Relaxed structures from a DFT study of an adlayer of TaCp on Si-terminated TaSi2(10-12)

They can include metastable forms and reference structures, such as a clean host or a free molecule. Learned potentials proposed many of the starting structures, and made any amorphous part.

A slab (C5H5Si80Ta37), relaxed in rev-vdW-DF2 with the first 60 atoms held:
127
Lattice="14.3049 0 0 -1.4219 14.2341 0 0 0 27.5" pbc="T T F"
Si 10.787 1.638 6
Si 6.519 2.264 6.038
Si -0.297 5.197 6
Si 9.74 5.822 6.038
Si 2.923 8.755 6
Si 12.961 9.381 6.038
Si 6.144 12.314 6
Si 1.877 12.939 6.038
Si 13.721 0.529 6.488
Si 2.636 4.087 6.488
Si 5.857 7.646 6.488
Si 9.078 11.204 6.488
Ta 8.317 0.564 6.88
Si 4.068 1.101 6.86
Ta 11.538 4.123 6.88
Si 7.289 4.66 6.86
Ta 0.454 7.681 6.88
Si 10.509 8.218 6.86
Ta 3.675 11.24 6.88
Si -0.575 11.777 6.86
Ta 0.257 3.004 7.31
Ta 3.478 6.563 7.31
Ta 6.698 10.121 7.31
Ta 9.919 13.68 7.31
Ta 1.67 0.107 7.74
Ta 4.891 3.665 7.74
Ta 8.112 7.224 7.74
Ta 11.332 10.782 7.74
Si 9.069 3.049 7.759
Si 12.289 6.607 7.759
Si 1.205 10.166 7.759
Si 4.426 13.724 7.759
Si 12.182 1.921 8.132
Si 1.098 5.48 8.132
Si 4.319 9.038 8.132
Si 7.539 12.597 8.132
Si 6.761 2.045 8.581
Si 2.493 2.671 8.62
Si 9.981 5.604 8.581
Si 5.714 6.229 8.62
Si 13.202 9.162 8.581
Si 8.935 9.788 8.62
Si 2.118 12.721 8.581
Si 12.156 13.346 8.62
Si 9.695 0.936 9.069
Si 12.915 4.494 9.069
Si 1.831 8.053 9.069
Si 5.052 11.611 9.069
Si 0.042 1.508 9.442
Si 3.263 5.067 9.442
Si 6.483 8.625 9.442
Si 9.704 12.184 9.442
Ta 4.291 0.971 9.461
Ta 7.512 4.53 9.461
Ta 10.733 8.088 9.461
Ta -0.351 11.647 9.461
Ta 10.536 3.411 9.891
Ta -0.548 6.97 9.891
Ta 2.672 10.528 9.891
Ta 5.893 14.087 9.891
Ta 11.945 0.515 10.31
Si 5.041 3.444 10.315
Ta 0.864 4.079 10.304
Si 8.271 6.997 10.308
Ta 4.087 7.646 10.315
Si 11.493 10.556 10.308
Ta 7.314 11.167 10.298
Si 0.4 14.117 10.31
Si 8.181 2.326 10.713
Si 11.399 5.883 10.699
Si 0.321 9.441 10.703
Si 3.521 12.991 10.699
Si 12.774 3.08 11.171
Si 1.696 6.653 11.178
Si 9.158 9.556 11.226
Si 4.911 10.175 11.159
Si 8.145 13.751 11.151
Si 2.697 2.462 11.255
Si 5.913 6.018 11.266
Si 12.362 13.132 11.262
Si 5.658 1.358 11.708
Si 8.862 4.91 11.714
Si 12.088 8.473 11.712
Si 0.998 12.033 11.706
Ta 0.281 1.411 12.029
Ta 3.503 4.97 12.029
Ta 6.748 8.527 12.026
Ta 9.953 12.075 12.015
Si 5.715 12.557 11.98
Si 10.383 1.923 12.208
Si 13.624 5.487 12.213
Si 2.534 9.05 12.24
Ta 3.317 0.236 12.396
Ta 6.534 3.785 12.391
Ta 9.761 7.34 12.386
Ta 12.982 10.903 12.387
Ta 7.898 0.865 12.837
Ta 11.119 4.472 12.839
Ta 0.042 8.035 12.842
Si 12.199 0.314 12.941
Si 1.13 3.833 12.946
Si 4.364 7.446 12.949
Ta 3.266 11.601 12.856
Si 7.601 10.966 12.975
Si 4.157 2.674 13.237
Si 7.368 6.216 13.237
Si 10.557 9.788 13.228
Si -0.482 13.346 13.241
Si 12.805 2.707 13.584
Si 8.851 3.293 13.624
Si 1.686 6.22 13.582
Si 12.083 6.876 13.621
Si 5.152 10.004 13.568
Si 0.997 10.438 13.631
Si 8.24 13.339 13.553
Si 4.083 13.967 13.681
Ta 5.964 12.456 14.559
H 8.032 10.925 16.343
H 5.494 10.002 16.463
C 5.795 11.046 16.505
C 7.135 11.53 16.462
C 7.094 12.944 16.641
C 4.922 12.162 16.689
H 7.952 13.61 16.679
H 3.84 12.122 16.779
C 5.732 13.336 16.779
H 6.795 0.116 16.933

A slab (C5H5Si80Ta37), relaxed in rev-vdW-DF2 with the first 60 atoms held:
127
Lattice="14.3049 0 0 -1.4219 14.2341 0 0 0 27.5" pbc="T T F"
Si 10.787 1.638 6
Si 6.519 2.264 6.038
Si -0.297 5.197 6
Si 9.74 5.822 6.038
Si 2.923 8.755 6
Si 12.961 9.381 6.038
Si 6.144 12.314 6
Si 1.877 12.939 6.038
Si 13.721 0.529 6.488
Si 2.636 4.087 6.488
Si 5.857 7.646 6.488
Si 9.078 11.204 6.488
Ta 8.317 0.564 6.88
Si 4.068 1.101 6.86
Ta 11.538 4.123 6.88
Si 7.289 4.66 6.86
Ta 0.454 7.681 6.88
Si 10.509 8.218 6.86
Ta 3.675 11.24 6.88
Si -0.575 11.777 6.86
Ta 0.257 3.004 7.31
Ta 3.478 6.563 7.31
Ta 6.698 10.121 7.31
Ta 9.919 13.68 7.31
Ta 1.67 0.107 7.74
Ta 4.891 3.665 7.74
Ta 8.112 7.224 7.74
Ta 11.332 10.782 7.74
Si 9.069 3.049 7.759
Si 12.289 6.607 7.759
Si 1.205 10.166 7.759
Si 4.426 13.724 7.759
Si 12.182 1.921 8.132
Si 1.098 5.48 8.132
Si 4.319 9.038 8.132
Si 7.539 12.597 8.132
Si 6.761 2.045 8.581
Si 2.493 2.671 8.62
Si 9.981 5.604 8.581
Si 5.714 6.229 8.62
Si 13.202 9.162 8.581
Si 8.935 9.788 8.62
Si 2.118 12.721 8.581
Si 12.156 13.346 8.62
Si 9.695 0.936 9.069
Si 12.915 4.494 9.069
Si 1.831 8.053 9.069
Si 5.052 11.611 9.069
Si 0.042 1.508 9.442
Si 3.263 5.067 9.442
Si 6.483 8.625 9.442
Si 9.704 12.184 9.442
Ta 4.291 0.971 9.461
Ta 7.512 4.53 9.461
Ta 10.733 8.088 9.461
Ta -0.351 11.647 9.461
Ta 10.536 3.411 9.891
Ta -0.548 6.97 9.891
Ta 2.672 10.528 9.891
Ta 5.893 14.087 9.891
Ta 11.95 0.529 10.315
Si 5.052 3.439 10.308
Ta 0.872 4.05 10.297
Si 8.262 6.999 10.31
Ta 4.082 7.632 10.309
Si 11.482 10.561 10.315
Ta 7.306 11.196 10.304
Si 0.408 14.114 10.308
Si 8.185 2.324 10.703
Si 11.384 5.874 10.7
Si 0.318 9.443 10.715
Si 3.536 13 10.699
Si 2.717 2.438 11.226
Si 12.773 3.057 11.161
Si 1.704 6.636 11.153
Si 4.911 10.197 11.171
Si 8.138 13.771 11.178
Si 5.921 6.014 11.262
Si 9.139 9.579 11.255
Si 12.354 13.135 11.265
Si 5.647 1.356 11.712
Si 8.863 4.915 11.706
Si 12.101 8.475 11.706
Si 0.999 12.027 11.714
Ta 0.306 1.411 12.026
Ta 3.511 4.957 12.014
Si 13.579 5.441 11.98
Ta 6.723 8.528 12.029
Ta 9.944 12.087 12.029
Si 10.399 1.933 12.242
Si 2.521 9.039 12.21
Si 5.761 12.604 12.213
Ta 3.319 0.223 12.386
Ta 6.541 3.786 12.387
Ta 9.757 7.353 12.395
Ta 12.975 10.902 12.391
Ta 7.905 0.918 12.842
Ta 0.035 7.98 12.84
Ta 3.255 11.589 12.839
Si 12.229 0.327 12.949
Ta 11.131 4.484 12.859
Si 4.339 7.43 12.941
Si 7.572 10.95 12.946
Si 1.157 3.85 12.972
Si 4.117 2.671 13.227
Si 7.381 6.229 13.241
Si 10.599 9.791 13.236
Si -0.496 13.333 13.236
Si 13.025 2.895 13.573
Si 8.861 3.32 13.631
Si 1.798 6.213 13.556
Si 4.943 9.825 13.583
Si 0.988 10.41 13.624
Si 8.127 13.336 13.582
Si 4.22 13.993 13.621
Si 11.939 6.856 13.678
Ta -0.483 5.356 14.56
H -0.252 2.838 16.392
H 1.869 4.509 16.406
C -0.297 3.921 16.471
C 0.825 4.803 16.488
H 11.807 4.331 16.689
C 12.826 4.706 16.658
C 0.334 6.13 16.69
C 13.222 6.065 16.799
H 0.937 7.032 16.754
H 12.557 6.91 16.954

A slab (C5H5Si80Ta37), relaxed in rev-vdW-DF2 with the first 60 atoms held:
127
Lattice="14.3049 0 0 -1.4219 14.2341 0 0 0 27.5" pbc="T T F"
Si 10.787 1.638 6
Si 6.519 2.264 6.038
Si -0.297 5.197 6
Si 9.74 5.822 6.038
Si 2.923 8.755 6
Si 12.961 9.381 6.038
Si 6.144 12.314 6
Si 1.877 12.939 6.038
Si 13.721 0.529 6.488
Si 2.636 4.087 6.488
Si 5.857 7.646 6.488
Si 9.078 11.204 6.488
Ta 8.317 0.564 6.88
Si 4.068 1.101 6.86
Ta 11.538 4.123 6.88
Si 7.289 4.66 6.86
Ta 0.454 7.681 6.88
Si 10.509 8.218 6.86
Ta 3.675 11.24 6.88
Si -0.575 11.777 6.86
Ta 0.257 3.004 7.31
Ta 3.478 6.563 7.31
Ta 6.698 10.121 7.31
Ta 9.919 13.68 7.31
Ta 1.67 0.107 7.74
Ta 4.891 3.665 7.74
Ta 8.112 7.224 7.74
Ta 11.332 10.782 7.74
Si 9.069 3.049 7.759
Si 12.289 6.607 7.759
Si 1.205 10.166 7.759
Si 4.426 13.724 7.759
Si 12.182 1.921 8.132
Si 1.098 5.48 8.132
Si 4.319 9.038 8.132
Si 7.539 12.597 8.132
Si 6.761 2.045 8.581
Si 2.493 2.671 8.62
Si 9.981 5.604 8.581
Si 5.714 6.229 8.62
Si 13.202 9.162 8.581
Si 8.935 9.788 8.62
Si 2.118 12.721 8.581
Si 12.156 13.346 8.62
Si 9.695 0.936 9.069
Si 12.915 4.494 9.069
Si 1.831 8.053 9.069
Si 5.052 11.611 9.069
Si 0.042 1.508 9.442
Si 3.263 5.067 9.442
Si 6.483 8.625 9.442
Si 9.704 12.184 9.442
Ta 4.291 0.971 9.461
Ta 7.512 4.53 9.461
Ta 10.733 8.088 9.461
Ta -0.351 11.647 9.461
Ta 10.536 3.411 9.891
Ta -0.548 6.97 9.891
Ta 2.672 10.528 9.891
Ta 5.893 14.087 9.891
Ta 11.948 0.521 10.304
Si 5.05 3.438 10.308
Ta 0.866 4.088 10.313
Si 8.273 6.997 10.307
Ta 4.093 7.609 10.297
Si 11.483 10.558 10.309
Ta 7.303 11.19 10.31
Si 0.398 14.12 10.315
Si 8.179 2.325 10.699
Si 11.406 5.883 10.703
Si 0.3 9.432 10.7
Si 3.538 13.001 10.715
Si 12.78 3.095 11.178
Si 5.937 5.997 11.226
Si 1.689 6.616 11.162
Si 4.925 10.193 11.15
Si 8.132 13.755 11.171
Si 2.692 2.459 11.265
Si 9.142 9.572 11.262
Si 12.359 13.138 11.255
Si 5.642 1.351 11.714
Si 8.868 4.914 11.712
Si 12.084 8.473 11.706
Si 1.016 12.034 11.705
Ta 0.281 1.411 12.028
Ta 3.526 4.97 12.027
Ta 6.733 8.514 12.013
Si 2.494 8.999 11.98
Ta 9.943 12.086 12.03
Si 10.404 1.929 12.213
Si 13.622 5.491 12.243
Si 5.741 12.599 12.209
Ta 3.312 0.227 12.391
Ta 6.54 3.781 12.386
Ta 9.762 7.345 12.387
Ta 12.978 10.911 12.394
Ta 7.898 0.914 12.839
Ta 11.125 4.476 12.843
Ta 3.256 11.539 12.84
Si 12.214 0.276 12.946
Si 1.146 3.883 12.948
Ta 0.047 8.042 12.858
Si 7.558 10.991 12.941
Si 4.378 7.415 12.971
Si 4.147 2.657 13.237
Si 7.338 6.229 13.227
Si 10.602 9.786 13.241
Si -0.484 13.349 13.236
Si 12.771 2.663 13.582
Si 8.862 3.317 13.621
Si 1.944 6.458 13.575
Si 12.082 6.879 13.631
Si 5.03 9.783 13.553
Si 8.165 13.387 13.584
Si 4.208 13.969 13.624
Si 0.854 10.415 13.679
Ta 2.758 8.941 14.559
H 3.727 6.58 16.359
C 3.347 7.593 16.467
C 4.134 8.784 16.504
H 5.219 8.829 16.455
H 1.131 7.288 16.669
C 1.98 7.965 16.652
C 3.247 9.89 16.692
C 1.918 9.375 16.788
H 3.534 10.935 16.772
H 1.015 9.961 16.94

A slab (C10H10Si80Ta38), relaxed in rev-vdW-DF2 with the first 60 atoms held:
138
Lattice="14.3049 0 0 -1.4219 14.2341 0 0 0 27.5" pbc="T T F"
Si 10.787 1.638 6
Si 6.519 2.264 6.038
Si -0.297 5.197 6
Si 9.74 5.822 6.038
Si 2.923 8.755 6
Si 12.961 9.381 6.038
Si 6.144 12.314 6
Si 1.877 12.939 6.038
Si 13.721 0.529 6.488
Si 2.636 4.087 6.488
Si 5.857 7.646 6.488
Si 9.078 11.204 6.488
Ta 8.317 0.564 6.88
Si 4.068 1.101 6.86
Ta 11.538 4.123 6.88
Si 7.289 4.66 6.86
Ta 0.454 7.681 6.88
Si 10.509 8.218 6.86
Ta 3.675 11.24 6.88
Si -0.575 11.777 6.86
Ta 0.257 3.004 7.31
Ta 3.478 6.563 7.31
Ta 6.698 10.121 7.31
Ta 9.919 13.68 7.31
Ta 1.67 0.107 7.74
Ta 4.891 3.665 7.74
Ta 8.112 7.224 7.74
Ta 11.332 10.782 7.74
Si 9.069 3.049 7.759
Si 12.289 6.607 7.759
Si 1.205 10.166 7.759
Si 4.426 13.724 7.759
Si 12.182 1.921 8.132
Si 1.098 5.48 8.132
Si 4.319 9.038 8.132
Si 7.539 12.597 8.132
Si 6.761 2.045 8.581
Si 2.493 2.671 8.62
Si 9.981 5.604 8.581
Si 5.714 6.229 8.62
Si 13.202 9.162 8.581
Si 8.935 9.788 8.62
Si 2.118 12.721 8.581
Si 12.156 13.346 8.62
Si 9.695 0.936 9.069
Si 12.915 4.494 9.069
Si 1.831 8.053 9.069
Si 5.052 11.611 9.069
Si 0.042 1.508 9.442
Si 3.263 5.067 9.442
Si 6.483 8.625 9.442
Si 9.704 12.184 9.442
Ta 4.291 0.971 9.461
Ta 7.512 4.53 9.461
Ta 10.733 8.088 9.461
Ta -0.351 11.647 9.461
Ta 10.536 3.411 9.891
Ta -0.548 6.97 9.891
Ta 2.672 10.528 9.891
Ta 5.893 14.087 9.891
Ta 11.946 0.527 10.322
Si 5.048 3.437 10.31
Ta 0.87 4.054 10.3
Si 8.266 6.994 10.307
Ta 4.082 7.644 10.322
Si 11.489 10.554 10.31
Ta 7.312 11.171 10.3
Si 0.403 14.111 10.307
Si 8.184 2.324 10.718
Si 11.381 5.873 10.704
Si 0.321 9.441 10.718
Si 3.518 12.99 10.704
Si 2.715 2.444 11.223
Si 12.772 3.056 11.161
Si 1.706 6.645 11.154
Si 9.156 9.561 11.223
Si 4.908 10.173 11.161
Si 8.148 13.762 11.154
Si 5.915 6.018 11.271
Si 12.357 13.135 11.271
Si 5.654 1.353 11.713
Si 8.853 4.908 11.716
Si 12.096 8.47 11.713
Si 0.989 12.025 11.716
Ta 0.303 1.414 12.036
Ta 3.512 4.958 12.014
Si 13.575 5.444 11.984
Ta 6.744 8.531 12.036
Ta 9.953 12.075 12.014
Si 5.712 12.561 11.984
Si 10.364 1.93 12.228
Si 2.501 9.047 12.228
Ta 3.309 0.232 12.399
Ta 6.53 3.783 12.394
Ta 9.751 7.349 12.399
Ta 12.971 10.9 12.394
Ta 7.892 0.865 12.84
Ta 0.029 7.982 12.84
Ta 11.116 4.474 12.856
Ta 3.253 11.591 12.856
Si 12.208 0.388 12.953
Si 1.17 3.864 12.978
Si 4.344 7.505 12.953
Si 7.611 10.98 12.978
Si 4.116 2.682 13.232
Si 7.371 6.22 13.246
Si 10.558 9.799 13.232
Si -0.492 13.338 13.246
Si 13.041 2.936 13.578
Si 8.844 3.295 13.644
Si 1.822 6.237 13.555
Si 5.177 10.053 13.578
Si 0.98 10.412 13.644
Si 8.263 13.354 13.555
Si 11.935 6.846 13.683
Si 4.071 13.963 13.683
Ta -0.462 5.374 14.563
Ta 5.979 12.491 14.563
H 13.66 2.875 16.437
H 1.748 4.128 16.367
H 5.793 9.992 16.437
H 8.188 11.242 16.366
C 13.817 3.949 16.494
C 0.778 4.608 16.477
C 5.952 11.066 16.494
C 7.219 11.722 16.477
H 11.733 4.759 16.737
C 12.803 4.94 16.68
C 0.545 6.003 16.669
H 1.304 6.78 16.712
H 3.869 11.88 16.737
C 4.939 12.058 16.68
C 6.988 13.118 16.669
H 7.748 13.894 16.712
C 13.448 6.206 16.794
C 5.587 13.324 16.794
H 6.517 0.047 16.941
H 12.955 7.163 16.941

A slab (C10H10Si80Ta38), relaxed in rev-vdW-DF2 with the first 60 atoms held:
138
Lattice="14.3049 0 0 -1.4219 14.2341 0 0 0 27.5" pbc="T T F"
Si 10.787 1.638 6
Si 6.519 2.264 6.038
Si -0.297 5.197 6
Si 9.74 5.822 6.038
Si 2.923 8.755 6
Si 12.961 9.381 6.038
Si 6.144 12.314 6
Si 1.877 12.939 6.038
Si 13.721 0.529 6.488
Si 2.636 4.087 6.488
Si 5.857 7.646 6.488
Si 9.078 11.204 6.488
Ta 8.317 0.564 6.88
Si 4.068 1.101 6.86
Ta 11.538 4.123 6.88
Si 7.289 4.66 6.86
Ta 0.454 7.681 6.88
Si 10.509 8.218 6.86
Ta 3.675 11.24 6.88
Si -0.575 11.777 6.86
Ta 0.257 3.004 7.31
Ta 3.478 6.563 7.31
Ta 6.698 10.121 7.31
Ta 9.919 13.68 7.31
Ta 1.67 0.107 7.74
Ta 4.891 3.665 7.74
Ta 8.112 7.224 7.74
Ta 11.332 10.782 7.74
Si 9.069 3.049 7.759
Si 12.289 6.607 7.759
Si 1.205 10.166 7.759
Si 4.426 13.724 7.759
Si 12.182 1.921 8.132
Si 1.098 5.48 8.132
Si 4.319 9.038 8.132
Si 7.539 12.597 8.132
Si 6.761 2.045 8.581
Si 2.493 2.671 8.62
Si 9.981 5.604 8.581
Si 5.714 6.229 8.62
Si 13.202 9.162 8.581
Si 8.935 9.788 8.62
Si 2.118 12.721 8.581
Si 12.156 13.346 8.62
Si 9.695 0.936 9.069
Si 12.915 4.494 9.069
Si 1.831 8.053 9.069
Si 5.052 11.611 9.069
Si 0.042 1.508 9.442
Si 3.263 5.067 9.442
Si 6.483 8.625 9.442
Si 9.704 12.184 9.442
Ta 4.291 0.971 9.461
Ta 7.512 4.53 9.461
Ta 10.733 8.088 9.461
Ta -0.351 11.647 9.461
Ta 10.536 3.411 9.891
Ta -0.548 6.97 9.891
Ta 2.672 10.528 9.891
Ta 5.893 14.087 9.891
Ta 11.955 0.495 10.3
Si 5.046 3.435 10.308
Ta 0.861 4.084 10.321
Si 8.27 6.995 10.31
Ta 4.091 7.612 10.301
Si 11.488 10.552 10.307
Ta 7.303 11.201 10.322
Si 0.406 14.113 10.31
Si 8.16 2.314 10.705
Si 11.404 5.883 10.717
Si 0.297 9.431 10.704
Si 3.54 13 10.718
Si 12.79 3.085 11.152
Si 5.934 6 11.225
Si 1.688 6.613 11.162
Si 4.927 10.202 11.151
Si 12.376 13.118 11.224
Si 8.13 13.73 11.16
Si 2.694 2.458 11.27
Si 9.136 9.575 11.271
Si 5.633 1.349 11.716
Si 8.874 4.91 11.715
Si 12.075 8.465 11.716
Si 1.011 12.028 11.714
Ta 0.291 1.398 12.013
Si 10.355 1.884 11.984
Ta 3.522 4.97 12.036
Ta 6.733 8.514 12.012
Si 2.491 9.002 11.984
Ta 9.964 12.086 12.036
Si 13.588 5.487 12.231
Si 5.721 12.606 12.227
Ta 3.309 0.224 12.395
Ta 6.532 3.789 12.401
Ta 9.751 7.341 12.395
Ta 12.973 10.906 12.399
Ta 11.114 4.425 12.839
Ta 3.251 11.541 12.84
Ta 7.896 0.914 12.855
Si 1.124 3.942 12.95
Ta 0.034 8.031 12.855
Si 12.257 0.304 12.978
Si 4.391 7.428 12.976
Si 7.561 11.065 12.952
Si 4.151 2.662 13.246
Si 7.338 6.24 13.231
Si 10.593 9.778 13.246
Si -0.526 13.357 13.231
Si 12.909 2.686 13.552
Si 1.959 6.494 13.58
Si 12.066 6.854 13.643
Si 5.055 9.808 13.553
Si 8.394 13.605 13.576
Si 4.202 13.971 13.644
Si 8.722 3.281 13.688
Si 0.853 10.404 13.687
Ta 10.635 1.805 14.563
Ta 2.784 8.958 14.563
H 12.663 0.177 16.31
H 4.2 6.796 16.336
C 11.8 0.825 16.448
C 10.439 0.408 16.518
C 3.626 7.71 16.465
C 4.157 9.031 16.533
H 5.212 9.293 16.5
H 8.664 13.615 16.481
C 11.832 2.24 16.621
H 12.725 2.859 16.642
H 1.517 6.964 16.63
C 2.212 7.799 16.624
C 9.625 1.566 16.71
C 3.068 9.939 16.71
H 8.544 1.58 16.818
C 10.494 2.7 16.778
C 1.862 9.169 16.767
H 3.143 11.018 16.808
H 10.189 3.732 16.93
H 0.859 9.559 16.915

A slab (C10H10Si80Ta38), relaxed in rev-vdW-DF2 with the first 60 atoms held:
138
Lattice="14.3049 0 0 -1.4219 14.2341 0 0 0 27.5" pbc="T T F"
Si 10.787 1.638 6
Si 6.519 2.264 6.038
Si -0.297 5.197 6
Si 9.74 5.822 6.038
Si 2.923 8.755 6
Si 12.961 9.381 6.038
Si 6.144 12.314 6
Si 1.877 12.939 6.038
Si 13.721 0.529 6.488
Si 2.636 4.087 6.488
Si 5.857 7.646 6.488
Si 9.078 11.204 6.488
Ta 8.317 0.564 6.88
Si 4.068 1.101 6.86
Ta 11.538 4.123 6.88
Si 7.289 4.66 6.86
Ta 0.454 7.681 6.88
Si 10.509 8.218 6.86
Ta 3.675 11.24 6.88
Si -0.575 11.777 6.86
Ta 0.257 3.004 7.31
Ta 3.478 6.563 7.31
Ta 6.698 10.121 7.31
Ta 9.919 13.68 7.31
Ta 1.67 0.107 7.74
Ta 4.891 3.665 7.74
Ta 8.112 7.224 7.74
Ta 11.332 10.782 7.74
Si 9.069 3.049 7.759
Si 12.289 6.607 7.759
Si 1.205 10.166 7.759
Si 4.426 13.724 7.759
Si 12.182 1.921 8.132
Si 1.098 5.48 8.132
Si 4.319 9.038 8.132
Si 7.539 12.597 8.132
Si 6.761 2.045 8.581
Si 2.493 2.671 8.62
Si 9.981 5.604 8.581
Si 5.714 6.229 8.62
Si 13.202 9.162 8.581
Si 8.935 9.788 8.62
Si 2.118 12.721 8.581
Si 12.156 13.346 8.62
Si 9.695 0.936 9.069
Si 12.915 4.494 9.069
Si 1.831 8.053 9.069
Si 5.052 11.611 9.069
Si 0.042 1.508 9.442
Si 3.263 5.067 9.442
Si 6.483 8.625 9.442
Si 9.704 12.184 9.442
Ta 4.291 0.971 9.461
Ta 7.512 4.53 9.461
Ta 10.733 8.088 9.461
Ta -0.351 11.647 9.461
Ta 10.536 3.411 9.891
Ta -0.548 6.97 9.891
Ta 2.672 10.528 9.891
Ta 5.893 14.087 9.891
Ta 11.946 0.526 10.322
Si 5.048 3.437 10.31
Ta 0.871 4.053 10.3
Si 8.267 6.994 10.307
Ta 4.082 7.643 10.322
Si 11.49 10.554 10.31
Ta 7.312 11.17 10.3
Si 0.404 14.111 10.307
Si 8.184 2.324 10.717
Si 11.381 5.873 10.705
Si 0.32 9.441 10.717
Si 3.518 12.99 10.705
Si 2.715 2.443 11.223
Si 12.772 3.054 11.16
Si 1.706 6.645 11.154
Si 9.157 9.56 11.223
Si 4.909 10.171 11.16
Si 8.148 13.762 11.154
Si 5.915 6.016 11.271
Si 12.357 13.133 11.271
Si 5.654 1.353 11.714
Si 8.854 4.908 11.716
Si 12.095 8.47 11.713
Si 0.991 12.025 11.716
Ta 0.303 1.411 12.034
Ta 3.511 4.957 12.014
Si 13.576 5.442 11.983
Ta 6.744 8.528 12.034
Ta 9.953 12.074 12.014
Si 5.713 12.559 11.983
Si 10.364 1.929 12.229
Si 2.501 9.046 12.229
Ta 3.31 0.232 12.4
Ta 6.531 3.783 12.395
Ta 9.752 7.349 12.4
Ta 12.972 10.899 12.395
Ta 7.893 0.866 12.838
Ta 0.03 7.983 12.838
Ta 11.117 4.473 12.856
Ta 3.254 11.59 12.856
Si 12.207 0.386 12.951
Si 1.17 3.858 12.978
Si 4.344 7.503 12.951
Si 7.612 10.975 12.978
Si 4.116 2.682 13.232
Si 7.372 6.22 13.246
Si 10.558 9.799 13.232
Si -0.491 13.337 13.246
Si 13.037 2.927 13.577
Si 8.845 3.295 13.643
Si 1.816 6.232 13.555
Si 5.173 10.044 13.576
Si 0.982 10.412 13.643
Si 8.258 13.35 13.555
Si 11.939 6.844 13.684
Si 4.076 13.961 13.684
Ta -0.464 5.361 14.563
Ta 5.977 12.477 14.563
H 13.625 2.857 16.436
H 1.736 4.064 16.356
H 5.755 9.975 16.437
H 8.175 11.174 16.354
C 13.802 3.928 16.493
C 0.775 4.563 16.47
C 5.936 11.045 16.493
C 7.216 11.675 16.469
H 11.735 4.777 16.746
C 12.807 4.938 16.682
C 0.571 5.962 16.665
H 1.347 6.721 16.709
H 3.871 11.901 16.748
C 4.944 12.058 16.682
C 7.016 13.075 16.663
H 7.795 13.832 16.707
C 13.478 6.193 16.794
C 5.62 13.311 16.794
H 6.571 0.045 16.946
H 13.005 7.159 16.946

A slab (C10H10Si80Ta38), relaxed in rev-vdW-DF2 with the first 60 atoms held:
138
Lattice="14.3049 0 0 -1.4219 14.2341 0 0 0 27.5" pbc="T T F"
Si 10.787 1.638 6
Si 6.519 2.264 6.038
Si -0.297 5.197 6
Si 9.74 5.822 6.038
Si 2.923 8.755 6
Si 12.961 9.381 6.038
Si 6.144 12.314 6
Si 1.877 12.939 6.038
Si 13.721 0.529 6.488
Si 2.636 4.087 6.488
Si 5.857 7.646 6.488
Si 9.078 11.204 6.488
Ta 8.317 0.564 6.88
Si 4.068 1.101 6.86
Ta 11.538 4.123 6.88
Si 7.289 4.66 6.86
Ta 0.454 7.681 6.88
Si 10.509 8.218 6.86
Ta 3.675 11.24 6.88
Si -0.575 11.777 6.86
Ta 0.257 3.004 7.31
Ta 3.478 6.563 7.31
Ta 6.698 10.121 7.31
Ta 9.919 13.68 7.31
Ta 1.67 0.107 7.74
Ta 4.891 3.665 7.74
Ta 8.112 7.224 7.74
Ta 11.332 10.782 7.74
Si 9.069 3.049 7.759
Si 12.289 6.607 7.759
Si 1.205 10.166 7.759
Si 4.426 13.724 7.759
Si 12.182 1.921 8.132
Si 1.098 5.48 8.132
Si 4.319 9.038 8.132
Si 7.539 12.597 8.132
Si 6.761 2.045 8.581
Si 2.493 2.671 8.62
Si 9.981 5.604 8.581
Si 5.714 6.229 8.62
Si 13.202 9.162 8.581
Si 8.935 9.788 8.62
Si 2.118 12.721 8.581
Si 12.156 13.346 8.62
Si 9.695 0.936 9.069
Si 12.915 4.494 9.069
Si 1.831 8.053 9.069
Si 5.052 11.611 9.069
Si 0.042 1.508 9.442
Si 3.263 5.067 9.442
Si 6.483 8.625 9.442
Si 9.704 12.184 9.442
Ta 4.291 0.971 9.461
Ta 7.512 4.53 9.461
Ta 10.733 8.088 9.461
Ta -0.351 11.647 9.461
Ta 10.536 3.411 9.891
Ta -0.548 6.97 9.891
Ta 2.672 10.528 9.891
Ta 5.893 14.087 9.891
Ta 11.946 0.526 10.323
Si 5.048 3.438 10.31
Ta 0.87 4.053 10.3
Si 8.266 6.994 10.308
Ta 4.082 7.643 10.322
Si 11.49 10.554 10.31
Ta 7.312 11.171 10.3
Si 0.403 14.111 10.307
Si 8.183 2.324 10.719
Si 11.382 5.872 10.705
Si 0.321 9.441 10.718
Si 3.518 12.989 10.704
Si 2.714 2.443 11.223
Si 12.772 3.056 11.161
Si 1.706 6.645 11.154
Si 9.156 9.559 11.223
Si 4.907 10.171 11.164
Si 8.148 13.761 11.153
Si 5.914 6.017 11.27
Si 12.357 13.133 11.271
Si 5.656 1.354 11.711
Si 8.854 4.907 11.716
Si 12.096 8.469 11.713
Si 0.992 12.024 11.715
Ta 0.302 1.411 12.034
Ta 3.511 4.957 12.015
Si 13.576 5.443 11.984
Ta 6.744 8.53 12.034
Ta 9.953 12.072 12.013
Si 5.712 12.56 11.983
Si 10.364 1.931 12.226
Si 2.505 9.044 12.232
Ta 3.309 0.231 12.397
Ta 6.53 3.783 12.395
Ta 9.752 7.348 12.399
Ta 12.972 10.899 12.394
Ta 7.894 0.862 12.842
Ta 0.029 7.982 12.84
Ta 11.116 4.474 12.856
Ta 3.255 11.59 12.858
Si 12.205 0.386 12.954
Si 1.169 3.858 12.978
Si 4.349 7.496 12.951
Si 7.611 10.981 12.975
Si 4.119 2.681 13.231
Si 7.371 6.221 13.245
Si 10.56 9.799 13.231
Si -0.491 13.336 13.246
Si 13.035 2.928 13.577
Si 8.844 3.295 13.644
Si 1.816 6.232 13.556
Si 5.186 10.06 13.585
Si 0.983 10.411 13.643
Si 8.268 13.348 13.556
Si 11.937 6.843 13.684
Si 4.066 13.969 13.682
Ta -0.466 5.361 14.563
Ta 5.987 12.521 14.562
H 13.567 2.865 16.44
H 1.703 4.021 16.362
H 6.593 10.069 16.387
H 8.42 12.057 16.431
C 13.767 3.932 16.494
C 0.753 4.54 16.474
C 6.376 11.13 16.48
C 7.342 12.182 16.496
H 8.51 0.169 16.748
H 11.718 4.823 16.744
C 12.793 4.962 16.68
C 0.577 5.942 16.666
H 1.368 6.686 16.709
H 4.139 11.182 16.687
C 5.086 11.715 16.669
C 6.641 13.415 16.688
C 13.49 6.203 16.792
C 5.251 13.118 16.797
H 13.035 7.178 16.943
H 4.455 13.843 16.941
